Relaxed structures: I4/mcm Ni2B(211) on P6/mmm NbB2(10-11)

3 cells of Ni2B(211) on 6 of NbB2(10-11), with [01-1] along [01-1-1]; the film is strained by +4.5% and −2.9% in the plane and −0.4% along its normal. The learned potential PET-MAD placed the film on the substrate, for up to three pairs of terminations. DFT then relaxed up to 6 Å on each side of the interface, with the rest of the substrate held and the rest of the film rigid, and the same atoms of each slab alone.

The interface (108 B, 36 Nb and 72 Ni atoms), relaxed in r2SCAN+rVV10:
216
Lattice="-4.6474 4.2684 0 -9.2947 -8.5368 0 0 0 36" pbc="T T F"
B -9.293 -6.623 6.567
B -10.842 -2.355 6.567
B -7.744 -2.355 6.567
B -4.646 -2.355 6.567
B -6.195 1.913 6.567
B -3.097 1.914 6.567
B -10.843 -5.993 6.973
B -7.745 -5.993 6.973
Nb -12.391 -4.146 6.957
Nb -9.293 -4.146 6.957
Nb -6.194 -4.146 6.957
B -9.294 -1.725 6.973
B -6.196 -1.725 6.973
B -3.097 -1.725 6.973
Nb -7.744 0.122 6.957
Nb -4.645 0.122 6.957
Nb -1.547 0.122 6.957
B -4.646 2.544 6.973
B -10.843 -4.895 8.596
B -7.745 -4.895 8.596
B -9.294 -0.627 8.596
B -6.196 -0.627 8.596
B -3.097 -0.627 8.596
B -4.646 3.641 8.596
Nb -9.293 -6.731 8.96
Nb -10.843 -2.463 8.96
Nb -7.744 -2.463 8.96
Nb -4.646 -2.463 8.96
Nb -6.195 1.806 8.96
Nb -3.097 1.806 8.96
B -12.393 -4.322 9.288
B -9.295 -4.322 9.288
B -6.196 -4.322 9.288
B -7.746 -0.053 9.288
B -4.647 -0.053 9.288
B -1.549 -0.053 9.288
B -12.393 -3.189 10.685
B -9.295 -3.189 10.685
B -6.197 -3.189 10.685
B -7.746 1.079 10.685
B -4.647 1.079 10.685
B -1.549 1.079 10.685
Nb -10.843 -5.044 11.034
Nb -7.745 -5.044 11.034
Nb -9.294 -0.776 11.034
Nb -6.196 -0.776 11.034
Nb -3.098 -0.776 11.034
Nb -4.647 3.492 11.034
B -9.295 -6.913 11.384
B -10.844 -2.645 11.384
B -7.746 -2.645 11.384
B -4.647 -2.645 11.384
B -6.197 1.624 11.384
B -3.098 1.624 11.384
B -9.295 -5.789 12.775
B -10.844 -1.52 12.775
B -7.746 -1.52 12.775
B -4.647 -1.52 12.775
B -6.197 2.748 12.775
B -3.098 2.748 12.775
Nb -12.39 -3.362 13.107
Nb -9.292 -3.366 13.113
Nb -6.196 -3.357 13.115
Nb -7.744 0.908 13.113
Nb -4.653 0.904 13.113
Nb -1.552 0.904 13.105
B -10.842 -5.222 13.469
B -7.742 -5.22 13.468
B -9.291 -0.952 13.477
B -3.102 -0.951 13.47
B -6.197 -0.949 13.474
B -4.649 3.317 13.465
B -9.293 -8.354 14.851
B -10.837 -4.086 14.862
B -7.738 -4.092 14.873
B -4.645 -4.08 14.878
B -6.205 0.185 14.886
B -3.108 0.18 14.867
Nb -9.286 -5.946 15.196
Nb -10.831 -1.66 15.198
Nb -7.74 -1.672 15.223
Nb -4.656 -1.659 15.217
Nb -6.204 2.605 15.205
Nb -3.104 2.594 15.203
B -1.558 0.74 15.548
B -12.381 -3.524 15.552
B -9.285 -3.548 15.564
B -6.192 -3.521 15.571
B -7.749 0.751 15.576
B -4.659 0.757 15.563
B -10.836 -6.643 16.901
B -9.28 -2.378 16.912
B -7.73 -6.677 16.972
B -6.186 -2.371 16.978
B -3.111 -2.346 16.967
B -4.671 1.908 16.961
Nb -9.291 -8.515 17.204
Nb -10.84 -4.272 17.226
Nb -7.731 -4.242 17.244
Nb -3.121 0.075 17.241
Nb -4.653 -4.235 17.253
Nb -6.194 0.084 17.286
B -6.227 2.514 17.648
B -9.261 -6.159 17.664
B -10.832 -1.899 17.712
B -7.75 -1.885 17.724
B -4.634 -1.727 17.651
B -3.12 2.49 17.653
B -9.308 -2.007 18.76
Ni -10.925 -6.594 18.896
Ni -5.864 -2.563 19.012
Ni -4.7 1.945 19.002
Ni -3.187 -2.508 19.058
B -12.363 -5.132 19.25
Ni -7.726 -0.683 19.294
Ni -1.708 -0.48 19.32
Ni -8.997 -5.188 19.381
Ni -6.299 -5.03 19.42
Ni -10.678 -3.212 19.507
Ni -8.907 -7.774 19.57
Ni -4.642 -0.521 19.567
B -6.279 0.591 19.826
Ni -8.012 -3.082 19.854
B -4.614 -3.869 19.959
B -7.592 -6.471 20.182
B -6.449 2.29 20.583
B -4.671 -2.165 20.8
B -1.308 0.923 20.788
Ni -2.95 2.006 20.876
B -7.731 -4.805 20.99
Ni -12.027 -4.193 21.201
Ni -9.024 -1.328 21.198
Ni -6.519 -1.315 21.292
Ni -5.06 1.14 21.348
Ni -6.003 -3.662 21.411
Ni -2.863 -0.492 21.381
Ni -7.797 0.891 21.443
Ni -9.094 -6.42 21.533
Ni -9.574 -4.037 21.514
Ni -5.038 3.541 21.628
Ni -11.144 -2.027 21.825
B -4.74 -0.637 21.827
B -7.844 -2.879 21.926
B -10.851 -5.62 21.997
B -7.909 -0.99 22.869
B -10.997 -3.858 22.956
Ni -4.579 -2.074 23.033
Ni -1.491 0.973 22.978
Ni -7.68 -4.674 23.084
B -4.82 1.961 23.072
Ni -12.402 -5.606 23.293
Ni -2.092 -1.77 23.323
Ni -6.218 0.098 23.295
Ni -8.255 -7.501 23.413
Ni -5.141 -4.576 23.385
Ni -9.27 -2.633 23.399
Ni -3.733 0.241 23.593
Ni -9.836 -5.43 23.731
Ni -6.756 -2.544 23.684
B -11.152 -1.993 23.846
B -8.054 0.853 23.846
B -4.956 3.698 23.846
B -9.702 -7.221 24.846
B -6.603 -4.375 24.846
B -3.505 -1.53 24.846
Ni -11.01 -3.788 24.999
Ni -7.912 -0.943 24.999
Ni -4.814 1.903 24.999
Ni -7.964 -6.013 25.285
Ni -8.476 -3.663 25.328
Ni -4.865 -3.167 25.285
Ni -5.378 -0.817 25.328
Ni -1.767 -0.322 25.285
Ni -2.28 2.028 25.328
Ni -13.176 -4.48 25.624
Ni -10.078 -1.634 25.624
Ni -6.98 1.211 25.624
B -9.855 -5.35 25.76
B -6.757 -2.504 25.76
B -3.659 0.341 25.76
B -9.944 -3.389 26.804
B -6.845 -0.543 26.804
B -3.747 2.302 26.804
Ni -9.66 -7.106 26.937
Ni -6.562 -4.26 26.937
Ni -3.464 -1.415 26.937
Ni -11.281 -5.066 27.237
Ni -8.183 -2.22 27.237
Ni -5.085 0.626 27.237
Ni -11.805 -2.697 27.266
Ni -8.707 0.148 27.266
Ni -5.609 2.994 27.266
Ni -8.762 -4.928 27.471
Ni -5.664 -2.082 27.471
Ni -2.566 0.763 27.471
B -13.189 -4.43 27.702
B -10.091 -1.585 27.702
B -6.993 1.261 27.702
B -8.627 -6.566 28.915
B -5.529 -3.72 28.915
Ni -9.918 -3.342 28.879
B -2.43 -0.875 28.915
Ni -6.82 -0.496 28.879
Ni -3.722 2.35 28.879
Ni -6.879 -5.518 29.184
Ni -3.78 -2.672 29.184
Ni -0.682 0.173 29.184
Ni -10.458 -5.971 29.267
Ni -12.203 -3.908 29.34
Ni -7.36 -3.125 29.267
Ni -9.104 -1.062 29.34
Ni -4.261 -0.28 29.267
Ni -6.006 1.783 29.34
B -8.719 -4.795 29.472
B -5.62 -1.949 29.472
B -2.522 0.897 29.472

The strained slab of I4/mcm Ni2B(211) alone (36 B and 72 Ni atoms), relaxed in r2SCAN+rVV10:
108
Lattice="-4.6474 4.2684 0 -9.2947 -8.5368 0 0 0 24" pbc="T T F"
B -12.142 -4.42 6.878
B -9.043 -1.574 6.878
B -5.945 1.271 6.878
Ni -8.662 -5.317 7.002
Ni -5.564 -2.471 7.002
Ni -2.466 0.374 7.002
Ni -9.343 -7.964 7.146
Ni -6.245 -5.119 7.146
Ni -10.387 -3.253 7.071
Ni -3.146 -2.272 7.146
Ni -7.289 -0.407 7.071
Ni -4.19 2.438 7.071
B -7.583 -6.923 7.416
B -4.484 -4.077 7.418
B -1.386 -1.232 7.417
Ni -10.95 -5.883 7.477
Ni -7.852 -3.037 7.477
Ni -4.754 -0.191 7.477
B -7.678 -4.807 8.646
B -4.58 -1.962 8.646
B -1.481 0.883 8.646
Ni -12.092 -4.292 8.862
Ni -8.994 -1.447 8.862
Ni -5.895 1.399 8.862
Ni -9.053 -6.529 9.066
Ni -9.581 -4.156 9.096
Ni -5.954 -3.684 9.067
Ni -6.482 -1.31 9.095
Ni -2.856 -0.838 9.067
Ni -3.384 1.536 9.096
Ni -11.191 -2.121 9.382
Ni -8.093 0.725 9.382
Ni -4.995 3.571 9.382
B -10.917 -5.837 9.548
B -7.818 -2.991 9.548
B -4.72 -0.146 9.548
B -11.005 -3.876 10.589
B -7.907 -1.031 10.589
B -4.809 1.815 10.589
Ni -7.691 -4.764 10.715
Ni -4.593 -1.918 10.715
Ni -1.494 0.928 10.715
Ni -12.387 -5.566 11.014
Ni -9.289 -2.721 11.014
Ni -6.19 0.125 11.013
Ni -8.249 -7.48 11.053
Ni -5.151 -4.635 11.053
Ni -2.053 -1.789 11.053
Ni -9.857 -5.449 11.338
Ni -6.759 -2.603 11.338
Ni -3.661 0.243 11.338
B -11.152 -2.009 11.503
B -8.053 0.837 11.503
B -4.955 3.682 11.503
B -9.701 -7.237 12.502
B -6.603 -4.391 12.502
B -3.504 -1.546 12.502
Ni -11.01 -3.804 12.656
Ni -7.912 -0.959 12.656
Ni -4.813 1.887 12.656
Ni -7.963 -6.029 12.941
Ni -4.864 -3.183 12.941
Ni -1.766 -0.338 12.941
Ni -8.475 -3.679 12.985
Ni -5.377 -0.833 12.985
Ni -2.279 2.012 12.985
Ni -13.176 -4.496 13.281
Ni -10.077 -1.65 13.281
Ni -6.979 1.195 13.281
B -9.855 -5.366 13.417
B -6.756 -2.521 13.417
B -3.658 0.325 13.417
B -9.943 -3.405 14.461
B -6.845 -0.559 14.461
B -3.746 2.286 14.461
Ni -9.66 -7.122 14.594
Ni -6.561 -4.276 14.594
Ni -3.463 -1.431 14.594
Ni -11.281 -5.082 14.894
Ni -11.805 -2.713 14.923
Ni -8.182 -2.236 14.894
Ni -8.706 0.133 14.923
Ni -5.084 0.61 14.894
Ni -5.608 2.978 14.923
Ni -8.762 -4.944 15.128
Ni -5.663 -2.098 15.128
Ni -2.565 0.747 15.128
B -13.189 -4.446 15.358
B -10.09 -1.601 15.358
B -6.992 1.245 15.358
Ni -9.918 -3.358 16.536
Ni -6.819 -0.512 16.536
Ni -3.721 2.334 16.536
B -8.626 -6.582 16.572
B -5.528 -3.736 16.572
B -2.43 -0.891 16.572
Ni -6.878 -5.534 16.841
Ni -3.78 -2.688 16.841
Ni -0.681 0.157 16.841
Ni -10.457 -5.987 16.923
Ni -7.359 -3.141 16.923
Ni -4.261 -0.296 16.923
Ni -12.202 -3.924 16.997
Ni -9.104 -1.078 16.997
Ni -6.005 1.767 16.997
B -8.718 -4.811 17.129
B -5.62 -1.965 17.129
B -2.522 0.881 17.129
